Relaxed point defects in Ag2BeSnTe4 (I-42m)

Each is one defect in a periodic cell, named by the atoms that it adds and removes. Nearby atoms may have rearranged, and its site needn't be the most stable one. Unless it was free, the lattice is the bulk crystal's, which may come from another functional.

One interstitial Ar atom (Ag16ArBe8Sn8Te32), relaxed in r2SCAN+rVV10 with the lattice free:
65
Lattice="-12.1054 0.011 0.0603 0.0118 -12.0949 -0.1046 -0.0666 0.1097 13.1832" pbc="T T T"
Sn -9.04 -9.158 0.027
Be -6.006 -0.086 0.035
Be -6.018 -6.114 0.051
Te -1.275 -1.567 1.238
Te -4.371 -11.019 1.432
Te -10.753 -10.853 1.475
Te -1.362 -7.417 1.478
Te -10.586 -4.82 1.494
Te -4.63 -4.702 1.527
Te -7.319 -7.567 1.605
Te -7.449 -1.358 1.564
Ag -5.85 -9.373 3.106
Ag -12 -9.075 3.159
Ag -11.947 -3.252 3.22
Ag -6.026 -3.032 3.215
Ag -8.913 -6.109 3.313
Ag -3.04 -6.13 3.296
Ag -9.08 -0.013 3.402
Ag -3.85 -11.114 4.165
Ar -1.592 -1.067 4.301
Te -7.732 -10.363 4.983
Te -4.47 -7.741 5.015
Te -10.47 -7.634 5.005
Te -1.693 -4.398 4.988
Te -7.713 -4.307 5.021
Te -10.463 -1.674 5.104
Te -1.543 -10.032 5.181
Te -4.682 -1.531 5.156
Be -9.075 -8.958 6.53
Sn -6.076 -5.989 6.534
Sn -0.05 -6.032 6.547
Sn -12.039 -11.974 6.625
Be -9.099 -2.989 6.622
Be -3.092 -2.942 6.55
Sn -6.229 -12.012 6.677
Be -3.071 -8.901 6.691
Te -4.432 -10.406 8.147
Te -10.372 -10.309 8.142
Te -7.724 -7.618 8.109
Te -10.469 -4.389 8.142
Te -4.443 -4.313 8.093
Te -1.694 -1.593 8.108
Te -1.72 -7.553 8.217
Te -7.852 -1.636 8.27
Ag -12.089 -8.986 9.825
Ag -6.034 -8.955 9.825
Ag -12.104 -2.968 9.845
Ag -8.99 -11.913 9.9
Ag -9.105 -6.023 9.904
Ag -3.162 -5.928 9.899
Ag -6.126 -3.052 9.87
Ag -3.055 -0.022 9.926
Te -1.387 -10.654 11.455
Te -1.345 -4.668 11.504
Te -10.716 -1.298 11.539
Te -7.363 -10.589 11.636
Te -10.747 -7.397 11.644
Te -4.735 -7.337 11.644
Te -4.787 -1.356 11.586
Te -7.456 -4.669 11.663
Sn -3.049 -3.039 13.014
Sn -3.004 -9.025 13.091
Sn -9.102 -2.938 13.148
Be -12.138 -0.009 13.072
Be -12.126 -6 13.156
